Relaxed point defects in SnOSr3 (P63/mmc)

Each is one defect in a periodic cell, named by the atoms that it adds and removes. Nearby atoms may have rearranged, and its site needn't be the most stable one. Unless it was free, the lattice is the bulk crystal's, which may come from another functional.

One O vacancy (O11Sn12Sr36, charge +2), relaxed in r2SCAN+rVV10:
59
Lattice="0 0 11.9323 10.8809 6.2821 0 0 12.5642 0" pbc="T T T"
Sr 1.816 3.136 0.043
Sr -0.001 6.287 0.044
Sr 9.06 9.422 0.032
O 0 8.381 1.421
O 7.258 8.38 1.426
O 3.63 14.656 1.422
Sr 3.651 4.13 2.976
Sn 7.245 4.185 2.954
Sr 9.014 7.348 2.98
Sr 1.777 7.375 2.976
Sr 5.495 7.357 2.959
Sr 0 10.411 2.964
Sr 7.242 10.412 2.98
Sn 3.618 10.466 2.955
Sn 10.88 10.474 3.002
Sr 1.874 13.624 2.975
Sr 5.393 13.642 2.966
Sr 9.109 13.657 2.973
O 7.238 8.367 4.533
O 3.64 14.649 4.528
O 10.877 14.676 4.526
Sr 1.919 3.081 5.926
Sr 0.001 6.408 5.925
Sr 8.977 9.376 5.917
Sr 1.818 9.466 5.948
Sr 3.663 12.543 5.948
Sr 5.48 15.69 5.947
Sr 9.066 15.749 5.946
Sn 0.005 0.034 5.976
Sn 3.582 6.258 5.967
Sr 7.227 6.27 5.957
Sr 5.414 9.405 5.958
Sn 7.288 12.552 5.978
O 7.259 4.195 7.379
O 3.635 10.473 7.378
Sn 3.599 2.107 8.939
Sr 5.516 5.217 8.941
Sn 0 8.34 8.936
Sn 7.287 8.392 8.939
Sr 3.646 8.45 8.938
Sr 1.878 11.474 8.935
Sr 5.369 11.495 8.939
Sr 7.244 14.738 8.933
Sr 9.013 17.75 8.939
Sr 0.007 2.034 9.112
Sr 1.872 5.269 9.136
Sr 9.017 11.558 9.11
O 0.005 4.19 10.453
O 7.253 4.188 10.493
O 3.628 10.466 10.492
Sr 5.439 3.14 11.922
Sn 3.634 6.285 11.922
Sr 7.26 6.28 11.926
Sr 1.812 9.422 11.921
Sr 5.442 9.426 11.922
Sn 0.006 12.559 11.917
Sr 3.633 12.562 11.923
Sn 7.254 12.57 11.919
Sr 9.068 15.707 11.924

One O vacancy (O11Sn12Sr36, charge +1, atomic moments summing to 0.2 μB), relaxed in r2SCAN+rVV10:
59
Lattice="0 0 11.9323 10.8809 6.2821 0 0 12.5642 0" pbc="T T T"
Sr 1.819 3.14 0.032
Sr 0.002 6.287 0.032
Sn 3.628 6.282 0.001
Sr 9.063 9.422 0.026
O 0.001 8.38 1.422
O 7.255 8.378 1.422
O 3.63 14.659 1.423
Sr 3.644 4.132 2.977
Sn 7.247 4.186 2.964
Sr 9.014 7.346 2.972
Sr 1.773 7.371 2.977
Sr 5.492 7.358 2.961
Sr 0 10.413 2.963
Sr 7.239 10.414 2.972
Sn 3.619 10.469 2.964
Sn 10.872 10.468 3.007
Sr 1.873 13.623 2.972
Sr 5.393 13.64 2.964
Sr 9.108 13.656 2.972
O 7.238 8.367 4.529
O 3.638 14.649 4.532
O 10.877 14.673 4.532
Sr 1.902 3.088 5.932
Sr 8.98 9.376 5.922
Sr 1.818 9.455 5.949
Sr 10.879 12.669 5.932
Sr 5.472 15.692 5.948
Sn 0.005 0.033 5.979
Sn 3.603 6.269 5.976
Sr 7.229 6.269 5.952
Sr 5.415 9.406 5.953
Sr 3.66 12.547 5.953
Sn 7.284 12.553 5.98
Sr 9.069 15.743 5.954
O 7.259 4.194 7.382
O 3.634 10.472 7.382
Sr 5.511 5.212 8.936
Sr 3.64 8.449 8.935
Sr 1.873 11.471 8.937
Sr 5.377 11.492 8.944
Sr 7.241 14.733 8.937
Sr 9.014 17.758 8.944
Sn 3.616 2.106 8.951
Sn 0.008 8.358 8.953
Sn 7.282 8.389 8.952
Sr 0.011 2.05 9.083
Sr 1.865 5.264 9.1
Sr 9.036 11.548 9.083
O 0.006 4.19 10.455
O 7.254 4.189 10.495
O 3.629 10.469 10.495
Sr 5.444 3.144 11.924
Sr 7.256 6.283 11.921
Sr 1.818 9.425 11.924
Sr 5.441 9.423 11.92
Sn 0.002 12.564 11.926
Sr 3.629 12.566 11.918
Sn 7.255 12.566 11.926
Sr 9.069 15.705 11.918

One Sn vacancy (O12Sn11Sr36, charge +2), loosely relaxed in r2SCAN+rVV10:
59
Lattice="0 0 11.9323 10.8809 6.2821 0 0 12.5642 0" pbc="T T T"
Sr 1.865 9.344 0.001
Sr 3.715 12.564 0.007
O 3.61 2.092 1.416
O 7.263 8.376 1.416
O 10.878 14.672 1.412
Sn 7.285 4.212 2.927
Sn 10.872 10.421 2.924
Sn 3.578 10.495 2.925
Sr 3.647 4.143 2.99
Sr 1.761 7.343 2.986
Sr 5.472 7.376 2.986
Sr 8.976 7.384 3.028
Sr 0.014 10.364 3.035
Sr 7.223 10.424 2.984
Sr 5.396 13.638 2.989
Sr 9.122 13.619 2.98
Sr 1.91 13.658 3.04
O 3.631 2.102 4.53
O 7.245 8.378 4.527
O 10.873 14.647 4.53
Sr 5.435 3.148 5.962
Sr 1.829 3.169 5.968
Sr 0.007 6.284 5.962
Sn 3.629 6.28 5.964
Sr 7.227 6.286 5.956
Sn 10.876 6.284 5.959
Sr 1.827 9.402 5.96
Sr 5.438 9.419 5.951
Sr 9.053 9.443 5.96
Sr 3.644 12.566 5.956
Sn 7.257 12.569 5.961
Sr 9.061 15.693 5.962
O 0.002 4.202 7.39
O 7.246 4.187 7.388
O 3.644 10.471 7.387
Sr 1.761 5.226 8.927
Sr 5.467 5.194 8.925
Sr 3.646 8.43 8.932
Sr 10.876 8.484 8.883
Sr 1.902 11.458 8.88
Sr 5.406 11.477 8.94
Sr 9.12 11.514 8.937
Sr 7.239 14.714 8.935
Sr 8.978 17.744 8.875
Sn 3.596 2.076 8.997
Sn 0.012 8.422 8.992
Sn 7.303 8.351 8.989
O 0.001 4.178 10.502
O 7.267 4.204 10.502
O 3.614 10.478 10.504
Sr 1.86 3.221 11.925
Sn 3.625 6.284 11.923
Sr 7.168 6.283 11.93
Sr 5.438 9.429 11.93
Sr 9.023 9.505 11.926
Sn 7.257 12.562 11.925
Sr 10.875 12.565 11.925
Sr 9.019 15.628 11.916
Sr 5.443 15.702 11.922

One Sn vacancy (O12Sn11Sr36, charge +3, atomic moments summing to 0.2 μB), relaxed in r2SCAN+rVV10:
59
Lattice="0 0 11.9323 10.8809 6.2821 0 0 12.5642 0" pbc="T T T"
O 3.607 2.085 1.413
O 0 8.391 1.412
O 7.267 8.371 1.414
Sn 0 4.124 2.931
Sn 3.567 10.506 2.929
Sn 7.299 16.777 2.922
Sr 3.66 4.139 2.982
Sr 1.764 7.329 2.979
Sr 5.47 7.378 2.978
Sr 8.965 7.398 3.05
Sr 0.009 10.344 3.049
Sr 7.222 10.425 2.976
Sr 9.12 13.618 2.98
Sr 5.415 13.66 2.982
Sr 1.921 1.11 3.057
O 3.641 2.103 4.528
O 7.235 8.384 4.528
O 10.877 14.639 4.528
Sn 0 0.004 5.958
Sr 5.44 3.142 5.959
Sr 1.82 3.157 5.96
Sn 3.627 6.285 5.959
Sr 7.235 6.289 5.96
Sr 1.827 9.397 5.961
Sr 5.441 9.423 5.96
Sr 9.054 9.445 5.96
Sr 3.644 12.567 5.963
Sn 7.254 12.566 5.959
Sr 10.879 12.57 5.963
Sr 9.062 15.686 5.961
O 0.005 4.211 7.389
O 7.24 4.181 7.388
O 3.647 10.465 7.389
Sr 1.755 5.238 8.941
Sr 5.469 5.192 8.934
Sr 8.957 5.175 8.862
Sr 3.653 8.424 8.937
Sr 10.872 8.503 8.865
Sr 1.917 11.45 8.869
Sr 5.407 11.475 8.941
Sr 9.122 11.525 8.939
Sr 7.226 14.709 8.933
Sn 3.58 2.07 8.996
Sn 7.312 8.342 8.989
Sn -0.001 8.444 8.989
O 7.271 4.197 10.506
O 3.614 10.475 10.505
O 10.879 10.454 10.505
Sr 5.441 3.143 11.929
Sr 1.878 3.259 11.93
Sr 0 6.284 11.92
Sn 3.626 6.292 11.926
Sr 7.122 6.283 11.922
Sr 1.882 9.303 11.925
Sr 5.44 9.426 11.929
Sr 8.998 9.546 11.927
Sr 3.757 12.564 11.929
Sn 7.254 12.558 11.926
Sr 9.002 15.59 11.922

One Sr vacancy (O12Sn12Sr35, charge -2), loosely relaxed in r2SCAN+rVV10:
59
Lattice="0 0 11.9323 10.8809 6.2821 0 0 12.5642 0" pbc="T T T"
Sr 7.204 6.247 0.047
Sn 3.622 6.277 0.018
Sr 3.67 12.527 0.043
Sn 7.266 12.56 0.019
Sr 0 6.28 0.055
Sn 0.003 12.491 0.108
O 3.615 2.089 1.409
O 0.004 8.409 1.435
O 7.275 8.367 1.407
Sr 1.85 1.091 2.975
Sr 3.547 4.108 2.991
Sn 7.221 4.181 2.973
Sr 1.762 7.391 2.981
Sr 5.49 7.382 2.971
Sr 9.032 7.369 2.985
Sr 0.002 10.421 2.993
Sr 7.341 10.388 2.986
Sn 10.875 10.435 2.97
Sn 3.65 10.461 2.971
Sr 5.389 13.66 2.99
Sr 9.117 13.678 2.971
O 10.876 14.675 4.528
O 7.263 8.359 4.552
O 3.604 14.644 4.558
Sr 7.214 6.243 5.922
Sr 0.008 6.27 5.923
Sn 3.622 6.276 5.946
Sn 0.004 12.499 5.862
Sr 3.678 12.526 5.925
Sn 7.262 12.561 5.947
Sr 1.802 9.439 5.988
Sr 5.47 9.424 5.986
Sr 5.421 15.69 5.986
Sr 9.085 15.73 5.992
Sr 9.125 9.283 6.139
Sr 1.753 2.998 6.15
O 10.878 10.604 7.302
O 7.272 4.226 7.394
O 3.614 10.505 7.392
Sr 1.695 5.032 8.946
Sr 5.489 5.226 8.949
Sr 9.054 5.456 8.946
Sr 3.538 8.479 8.948
Sr 9.181 11.321 8.945
Sr 5.397 11.507 8.943
Sn 0.017 8.438 8.96
Sn 7.125 8.368 8.96
Sr 1.833 11.722 8.957
Sn 3.778 14.646 8.962
Sr 7.355 14.758 8.953
O 7.27 4.229 10.505
O 3.618 10.506 10.504
O 0.001 4.33 10.597
Sr 9.149 9.271 11.75
Sr 1.759 3.001 11.759
Sr 5.422 3.137 11.914
Sr 1.811 9.435 11.904
Sr 5.463 9.409 11.911
Sr 9.078 15.723 11.906

One interstitial O atom (O13Sn12Sr36, charge -2), loosely relaxed in r2SCAN+rVV10:
61
Lattice="0 0 11.9323 10.8809 6.2821 0 0 12.5642 0" pbc="T T T"
Sr 0.01 6.243 0.015
O 0.009 8.321 1.371
O 7.223 8.393 1.381
O 3.681 14.681 1.375
O 10.875 6.281 2.908
Sr 1.853 1.076 2.971
Sr 3.618 4.112 2.962
Sn 7.204 4.164 2.962
Sr 9.007 7.342 3.001
Sr 1.752 7.374 2.991
Sr 5.519 7.353 2.973
Sr 0.003 10.413 2.959
Sn 3.66 10.444 2.957
Sr 7.272 10.394 2.968
Sn 10.871 10.513 2.963
Sr 5.353 13.626 2.993
Sr 9.125 13.68 2.968
O 3.664 2.131 4.573
O 7.202 8.41 4.577
O 10.877 14.618 4.57
Sr 5.413 9.458 5.92
Sr 9.082 15.752 5.944
Sr 1.802 3.135 5.963
Sr 5.451 3.166 5.953
Sn 3.62 6.289 5.965
Sr 7.262 6.314 5.983
Sr 9.061 9.411 5.972
Sr 1.786 9.45 5.968
Sr 3.58 12.598 5.977
Sn 7.247 12.57 5.967
Sr 10.865 12.565 5.954
Sn 10.875 6.29 6.233
O 7.251 4.196 7.375
O 3.637 10.479 7.377
O 10.878 10.494 7.38
Sr 0.014 2.137 8.923
Sr 1.755 5.205 8.937
Sr 9.036 5.222 8.938
Sn 0.013 8.326 8.946
Sr 3.624 8.451 8.921
Sr 1.847 11.491 8.94
Sr 5.382 11.49 8.943
Sn 3.688 14.689 8.946
Sr 7.254 14.727 8.916
Sr 5.495 5.19 8.951
Sn 7.223 8.41 8.954
Sr 9.12 11.472 8.955
O 0.009 4.188 10.499
O 3.643 10.463 10.498
O 7.256 16.742 10.497
Sn 0.009 12.552 11.618
Sr 1.829 3.093 11.887
Sn 3.633 6.272 11.913
Sr 7.298 6.274 11.924
Sr 1.806 9.423 11.906
Sr 5.438 9.42 11.92
Sr 9.099 9.361 11.917
Sr 3.605 12.562 11.923
Sn 7.264 12.554 11.91
Sr 5.482 15.692 11.929
Sr 9.108 15.712 11.888

One interstitial O atom (O13Sn12Sr36, charge -1, atomic moments summing to 0.4 μB), loosely relaxed in r2SCAN+rVV10:
61
Lattice="0 0 11.9323 10.8809 6.2821 0 0 12.5642 0" pbc="T T T"
Sr 0.004 6.263 0.017
Sn 3.628 6.277 0.001
Sr 5.433 9.424 0.014
Sn 7.254 12.56 0.001
Sr 5.447 15.703 0.004
O 3.64 2.102 1.416
O 7.24 8.38 1.415
O 10.876 14.64 1.411
O 0.017 0.012 2.142
Sr 3.605 4.118 2.996
Sn 7.217 4.171 2.959
Sr 5.518 7.349 2.998
Sr 9.053 7.337 2.98
Sr 1.755 7.388 2.996
Sr 7.279 10.393 2.991
Sr 0.002 10.453 2.973
Sn 3.645 10.456 2.96
Sn 10.873 10.494 2.958
Sr 1.839 13.624 3.007
Sr 5.361 13.623 3.005
Sr 9.124 13.67 3.003
O 3.667 2.123 4.58
O 0 8.341 4.577
O 7.222 8.396 4.575
Sr 1.817 3.128 5.982
Sr 5.468 3.157 5.963
Sr 0.003 6.27 5.962
Sn 3.635 6.281 5.968
Sr 7.274 6.3 5.978
Sr 1.798 9.442 5.975
Sr 5.43 9.436 5.958
Sr 9.074 9.4 5.977
Sr 3.613 12.58 5.974
Sn 7.256 12.57 5.968
Sr 9.09 15.722 5.972
Sn 10.878 6.283 6.073
O 0.006 4.192 7.395
O 7.268 4.197 7.394
O 3.633 10.479 7.392
Sr 5.485 5.189 8.934
Sr 3.636 8.45 8.934
Sr 9.131 11.489 8.939
Sr 7.241 14.723 8.932
Sr 0.003 2.136 8.953
Sn 3.664 2.115 8.982
Sr 1.749 5.212 8.954
Sn 0.007 8.362 8.969
Sn 7.248 8.388 8.968
Sr 1.85 11.49 8.962
Sr 5.39 11.473 8.955
Sr 9.032 17.775 8.968
O 7.237 4.179 10.504
O 3.638 10.461 10.513
O 10.879 10.476 10.511
Sn 10.872 6.276 11.729
Sr 1.831 3.147 11.925
Sr 7.241 6.283 11.919
Sr 1.813 9.395 11.918
Sr 9.049 9.432 11.925
Sr 3.638 12.573 11.928
Sr 9.066 15.692 11.909

One interstitial Sn atom (O12Sn13Sr36, charge +2), relaxed in r2SCAN+rVV10:
61
Lattice="0 0 11.9323 10.8809 6.2821 0 0 12.5642 0" pbc="T T T"
Sn 3.692 6.21 0
Sr 7.253 6.265 0.025
O 0.07 8.233 1.378
O 7.255 8.473 1.395
O 3.554 14.524 1.38
Sn 7.275 15.155 2.753
Sr 3.707 3.994 2.886
Sn 0.129 4.086 2.934
Sn 3.481 10.391 2.927
Sr 7.268 10.483 2.889
Sr 10.785 16.557 2.879
Sr 1.883 7.294 2.968
Sr 9.079 7.614 2.987
Sr 5.428 7.654 2.994
Sr 5.041 13.2 2.991
Sr 9.492 13.197 3.002
Sr 1.754 13.575 2.97
Sn 7.204 5.105 3.26
O 0.046 8.315 4.514
O 7.253 8.587 4.545
O 3.58 14.6 4.517
Sr 1.816 3.202 5.882
Sr 5.451 3.152 5.905
Sn 3.671 6.293 5.939
Sn 10.811 6.283 5.918
Sr 1.824 9.481 5.867
Sr 5.449 9.582 5.942
Sr 9.08 9.565 5.931
Sn 7.254 12.613 5.915
Sr 9.057 15.736 5.894
Sr 0.107 6.367 6.079
Sr 7.243 6.512 6.138
Sr 3.523 12.65 6.072
O 0.037 4.214 7.372
O 7.255 4.197 7.372
O 3.598 10.497 7.369
Sn 0.04 8.35 8.926
Sr 3.64 8.419 8.861
Sr 10.863 8.408 8.858
Sr 1.804 11.401 8.942
Sr 9.15 11.491 8.945
Sn 3.597 14.629 8.92
Sr 7.248 14.692 8.856
Sr 1.817 5.116 8.956
Sr 5.51 5.168 8.963
Sn 7.266 8.425 8.96
Sr 5.351 11.5 8.958
Sr 8.996 17.725 8.979
O 0.022 4.132 10.46
O 3.597 10.415 10.458
O 7.249 16.683 10.51
Sr 9.05 9.408 11.847
Sn 7.243 12.5 11.834
Sr 9.097 15.5 11.83
Sr 5.392 15.552 11.828
Sr 1.778 3.019 11.905
Sr 0.118 6.188 11.878
Sr 1.839 9.327 11.907
Sr 5.451 9.41 11.852
Sr 3.518 12.487 11.871
Sn 10.815 18.775 11.93

One interstitial Sn atom (O12Sn13Sr36, charge +4), loosely relaxed in r2SCAN+rVV10:
61
Lattice="0 0 11.9323 10.8809 6.2821 0 0 12.5642 0" pbc="T T T"
Sr 9.11 15.765 0.001
Sr 5.509 3.225 0.07
Sr 9.007 9.596 0.132
Sr 1.917 9.33 0.162
O 3.598 2.11 1.383
O 7.232 8.422 1.444
O 10.875 14.665 1.449
Sr 1.865 1.117 2.941
Sr 3.585 4.13 2.949
Sr 5.346 13.646 2.932
Sn 7.347 4.277 2.99
Sr 1.701 7.272 3.012
Sr 5.467 7.378 2.959
Sr 8.992 7.45 2.965
Sr 0.042 10.387 2.984
Sr 7.134 10.448 3.014
Sn 3.591 10.461 2.987
Sn 10.827 10.487 2.984
Sr 9.084 13.677 2.964
O 3.602 2.1 4.511
O 7.228 8.386 4.527
O 10.851 14.667 4.537
Sr 1.74 3.25 5.875
Sr 5.465 3.171 5.904
Sr 7.262 6.304 5.936
Sr 1.848 9.32 5.931
Sr 8.987 9.524 5.91
Sr 3.667 12.459 5.854
Sn 3.623 6.23 5.976
Sr 5.405 9.351 5.997
Sn 7.188 12.62 5.972
Sr 10.78 12.591 5.993
Sr 9.07 15.726 5.961
Sn 0.075 0.071 6.103
O 7.322 4.257 7.376
O 3.584 10.319 7.391
O 10.723 10.525 7.392
Sn 1.994 13.681 8.4
Sr 1.635 5.158 8.915
Sr 5.63 5.351 8.936
Sr 3.654 8.28 8.947
Sr 5.211 11.492 8.907
Sr 8.958 11.626 8.946
Sn 10.798 14.5 8.947
Sn 4.144 2.492 9.016
Sr 9.054 5.27 8.957
Sn 7.069 8.441 8.958
Sr 10.248 8.649 9.045
Sr 7.398 14.815 8.957
Sr 1.673 10.831 9.062
O 7.308 4.257 10.513
O 3.576 10.387 10.535
O 10.767 10.52 10.531
Sr 3.545 12.577 11.848
Sr 1.76 3.145 11.867
Sn 3.602 6.233 11.903
Sr 7.275 6.348 11.928
Sn 10.86 6.302 11.868
Sr 5.439 9.452 11.905
Sn 7.165 12.623 11.905
Sr 10.835 12.618 11.882

One interstitial Sn atom (O12Sn13Sr36, charge -2), loosely relaxed in r2SCAN+rVV10:
61
Lattice="0 0 11.9323 10.8809 6.2821 0 0 12.5642 0" pbc="T T T"
Sr 1.991 9.226 0.09
Sr 3.918 12.561 0.119
Sn 0.909 12.072 0.792
O 7.176 8.464 1.385
O 0.055 8.316 1.473
O 3.748 14.71 1.479
Sr 9.134 7.333 2.6
Sn 0.004 4.205 2.921
Sr 3.647 4.168 2.875
Sn 7.278 4.232 2.93
Sr 9.145 13.663 2.879
Sr 5.535 7.408 2.979
Sr 7.255 10.417 2.969
Sr 1.78 7.363 3.052
Sn 3.75 10.442 3.085
Sr 5.444 13.71 3.053
Sr 1.965 1.146 3.184
Sr 0.047 10.369 3.211
O 7.279 8.415 4.494
O 3.698 2.175 4.593
O 0.008 8.341 4.594
Sr 7.325 6.327 5.823
Sr 9.107 9.444 5.802
Sn 0.013 0.039 5.947
Sr 5.453 3.193 5.935
Sr 1.886 3.28 5.949
Sr 0.022 6.326 5.949
Sn 3.643 6.318 5.947
Sr 5.446 9.458 5.944
Sn 7.274 12.62 5.948
Sr 9.02 15.644 5.945
Sr 1.81 9.504 6.073
Sr 3.602 12.606 6.062
O 7.207 4.193 7.294
O 0.017 4.306 7.296
O 3.634 10.521 7.396
Sr 8.953 5.197 8.705
Sr 10.846 8.559 8.676
Sr 5.466 5.226 8.837
Sn 7.158 8.49 8.802
Sr 9.136 11.581 8.841
Sr 3.645 8.519 8.919
Sr 5.38 11.506 8.926
Sn 3.63 2.132 8.96
Sr 1.774 5.245 9.014
Sn 0.024 8.438 8.975
Sr 7.251 14.762 9.009
Sr 1.764 11.606 9.286
O 7.163 4.219 10.412
O 10.855 10.61 10.419
O 3.719 10.471 10.507
Sn 9.993 6.85 11.094
Sr 6.998 6.358 11.792
Sr 8.912 9.688 11.796
Sr 1.622 2.853 11.899
Sr 5.447 3.183 11.905
Sn 3.604 6.243 11.912
Sr 0.015 6.321 11.913
Sr 5.445 9.458 11.908
Sn 7.312 12.685 11.905
Sr 9.268 16.072 11.927

One interstitial Sn atom (O12Sn13Sr36, charge +1, atomic moments summing to 0.4 μB), loosely relaxed in r2SCAN+rVV10:
61
Lattice="0 0 11.9323 10.8809 6.2821 0 0 12.5642 0" pbc="T T T"
Sr 7.25 6.253 0.045
O 0.082 8.228 1.379
O 7.254 8.475 1.398
O 3.552 14.521 1.377
Sn 7.279 15.139 2.739
Sr 3.767 4.011 2.887
Sn 0.138 4.078 2.935
Sn 3.473 10.391 2.938
Sr 7.259 10.481 2.891
Sr 10.719 16.552 2.878
Sr 1.752 1.014 2.968
Sr 1.876 7.299 2.972
Sr 5.412 7.639 2.988
Sr 9.068 7.6 3.001
Sr 5.032 13.206 2.988
Sr 9.496 13.187 3.002
Sn 7.184 5.114 3.248
O 0.051 8.313 4.519
O 7.252 8.59 4.546
O 3.584 14.604 4.519
Sr 1.809 3.208 5.865
Sr 5.448 3.161 5.899
Sn 10.836 6.289 5.946
Sr 1.815 9.492 5.868
Sr 5.439 9.576 5.937
Sr 9.073 9.569 5.934
Sn 7.256 12.606 5.911
Sr 9.047 15.742 5.871
Sn 3.662 6.302 5.954
Sr 0.11 6.381 6.095
Sr 7.255 6.503 6.117
Sr 3.518 12.661 6.083
O 0.036 4.213 7.372
O 7.252 4.197 7.368
O 3.6 10.497 7.372
Sr -0.001 2.124 8.858
Sn 0.03 8.351 8.932
Sr 3.627 8.413 8.861
Sr 1.805 11.403 8.937
Sr 9.153 11.487 8.948
Sn 3.62 14.632 8.929
Sr 7.253 14.696 8.85
Sr 1.826 5.112 8.952
Sr 5.505 5.162 8.969
Sn 7.271 8.418 8.955
Sr 5.354 11.498 8.957
Sr 9.004 17.717 8.973
O 0.026 4.13 10.461
O 3.601 10.417 10.459
O 7.253 16.682 10.509
Sn 7.254 12.486 11.824
Sr 5.403 15.538 11.839
Sr 9.095 15.508 11.832
Sr 1.786 3.04 11.92
Sr 0.121 6.2 11.867
Sn 3.684 6.215 11.914
Sr 1.839 9.332 11.912
Sr 5.453 9.411 11.852
Sr 9.058 9.401 11.853
Sr 3.51 12.491 11.866
Sn 10.814 18.775 11.918

One interstitial Sn atom (O12Sn13Sr36, charge -1, atomic moments summing to 0.5 μB), relaxed in r2SCAN+rVV10:
61
Lattice="0 0 11.9323 10.8809 6.2821 0 0 12.5642 0" pbc="T T T"
Sr 1.992 9.218 0.07
Sr 3.902 12.564 0.087
Sn 0.89 12.059 0.798
O 7.192 8.462 1.383
O 3.695 2.137 1.455
O 0.043 8.343 1.456
Sr 9.124 7.353 2.642
Sn 0.013 4.205 2.922
Sr 3.657 4.169 2.895
Sn 7.282 4.227 2.928
Sr 9.142 13.655 2.894
Sr 1.778 7.364 3.046
Sr 5.524 7.419 2.97
Sr 7.242 10.419 2.975
Sr 5.431 13.697 3.04
Sn 3.727 10.453 3.074
Sr 1.944 1.151 3.194
Sr 0.028 10.372 3.211
O 7.281 8.408 4.483
O 3.69 2.171 4.583
O 0.006 8.349 4.587
Sr 7.316 6.327 5.828
Sr 9.096 9.443 5.814
Sn 0.015 0.04 5.946
Sr 5.455 3.188 5.941
Sr 1.894 3.294 5.945
Sr 0.02 6.325 5.947
Sn 3.642 6.319 5.944
Sr 5.455 9.464 5.945
Sn 7.268 12.612 5.945
Sr 9.013 15.632 5.945
Sr 1.812 9.495 6.071
Sr 3.602 12.606 6.065
O 7.219 4.195 7.308
O 0.021 4.297 7.303
O 3.628 10.521 7.406
Sr 8.967 5.205 8.7
Sr 10.872 8.555 8.676
Sr 5.481 5.236 8.849
Sn 7.18 8.476 8.814
Sr 9.135 11.571 8.843
Sr 3.661 8.509 8.911
Sr 5.385 11.506 8.924
Sn 3.625 2.136 8.963
Sr 1.769 5.266 8.999
Sn 0.015 8.44 8.969
Sr 7.242 14.759 8.993
Sr 1.786 11.58 9.248
O 7.212 4.225 10.438
O 10.864 10.584 10.435
O 3.715 10.465 10.508
Sn 10.018 6.869 11.094
Sr 7.006 6.361 11.805
Sr 8.909 9.71 11.815
Sr 1.693 2.967 11.908
Sr 5.452 3.182 11.911
Sn 3.61 6.247 11.914
Sr 0.013 6.322 11.912
Sr 5.451 9.46 11.91
Sn 7.296 12.683 11.909
Sr 9.21 15.954 11.916

One interstitial Sr atom (O12Sn12Sr37, charge +2), relaxed in r2SCAN+rVV10:
61
Lattice="0 0 11.9323 10.8809 6.2821 0 0 12.5642 0" pbc="T T T"
Sr 0.018 6.259 0.027
Sn 3.543 6.484 0.031
Sr 5.471 9.389 0.008
Sn 0.034 12.548 0.021
Sr 7.22 6.182 0.063
Sr 1.931 9.49 0.133
Sr 1.54 3.035 0.161
Sr 6.477 15.104 0.866
O 3.983 14.817 1.211
O 7.259 8.296 1.431
O 0.046 8.377 1.449
Sr 3.728 4.065 2.949
Sn 0.029 4.148 2.996
Sr 1.799 7.328 3.008
Sr 5.513 7.36 3.024
Sr 9.054 7.355 2.973
Sr 7.338 10.355 2.955
Sn 3.636 10.451 3.025
Sr 9.207 13.587 3.042
Sr 1.826 13.54 3.102
Sr 10.857 16.646 3.052
Sn 7.391 16.823 3.242
Sr 5.335 13.354 3.28
O 7.292 8.376 4.535
O 3.628 14.597 4.5
O 0.02 8.345 4.576
Sr 1.831 3.174 5.914
Sn 3.661 6.275 5.938
Sr 7.385 6.302 5.921
Sr 0.036 6.276 5.998
Sr 1.85 9.394 5.984
Sr 5.467 9.415 5.982
Sr 9.086 9.445 5.974
Sn 7.271 12.549 6.033
Sn 0.025 12.55 5.988
Sr 5.474 15.687 5.989
Sr 3.546 12.531 6.066
Sr 9.103 15.656 6.059
O 0.032 4.194 7.401
O 3.639 10.45 7.437
O 7.299 4.226 7.489
Sr 5.558 5.467 8.675
Sn 3.546 14.578 8.747
Sr 0.07 2.163 8.903
Sr 9.094 5.284 8.88
Sn 7.294 8.358 8.945
Sr 1.734 5.215 8.955
Sn 0.026 8.386 8.969
Sr 3.584 8.464 8.996
Sr 1.878 11.463 9.014
Sr 5.421 11.458 8.953
Sr 9.133 11.476 8.969
Sr 7.215 14.743 9.023
O 0.014 4.142 10.527
O 3.678 10.503 10.54
O 7.029 16.508 10.815
Sr 4.524 3.671 11.147
Sr 9.012 9.299 11.838
Sr 9.41 15.783 11.789
Sn 7.391 12.297 11.926
Sr 3.727 12.606 11.923

One interstitial Sr atom (O12Sn12Sr37, charge +1, atomic moments summing to 0.3 μB), relaxed in r2SCAN+rVV10:
61
Lattice="0 0 11.9323 10.8809 6.2821 0 0 12.5642 0" pbc="T T T"
Sr 0.023 6.262 0.025
Sr 5.47 9.393 0.011
Sn 0.029 12.546 0.021
Sr 7.223 6.193 0.064
Sn 3.55 6.497 0.057
Sr 1.923 9.484 0.128
Sr 1.557 3.037 0.156
Sr 6.448 15.102 0.858
O 3.941 14.824 1.208
O 7.264 8.307 1.431
O 0.043 8.376 1.45
Sn 0.036 4.145 3
Sr 3.723 4.075 2.961
Sr 1.796 7.332 3.007
Sr 5.513 7.36 3.013
Sr 9.052 7.359 2.972
Sr 7.337 10.363 2.961
Sn 3.64 10.464 3.029
Sr 9.196 13.574 3.026
Sr 1.84 13.538 3.091
Sr 10.851 16.644 3.058
Sn 7.379 4.282 3.236
Sr 5.354 13.363 3.269
O 7.296 8.391 4.543
O 3.639 14.615 4.505
O 0.021 8.358 4.582
Sr 1.841 3.171 5.925
Sn 3.662 6.276 5.947
Sr 7.371 6.302 5.927
Sr 0.032 6.273 5.996
Sr 1.842 9.396 5.986
Sr 5.472 9.415 5.987
Sr 9.087 9.438 5.981
Sn 0.029 12.55 5.987
Sn 7.273 12.539 6.029
Sr 5.469 15.692 5.986
Sr 9.103 15.657 6.048
Sr 3.564 12.524 6.055
O 0.034 4.176 7.393
O 3.638 10.429 7.43
O 7.294 16.765 7.476
Sr 5.567 5.45 8.699
Sn 3.559 14.546 8.751
Sr 0.081 2.167 8.911
Sr 9.09 5.272 8.887
Sn 7.296 8.346 8.942
Sr 1.739 5.232 8.963
Sn 0.023 8.382 8.969
Sr 3.592 8.457 9.002
Sr 1.882 11.457 9.008
Sr 5.422 11.456 8.96
Sr 9.137 11.476 8.962
Sr 7.221 14.736 9.018
O 0.013 4.148 10.526
O 3.672 10.501 10.542
O 7.029 16.529 10.795
Sr 4.522 3.685 11.143
Sr 9.019 9.308 11.84
Sr 9.387 15.77 11.803
Sn 7.391 12.29 11.903
Sr 3.716 12.608 11.923
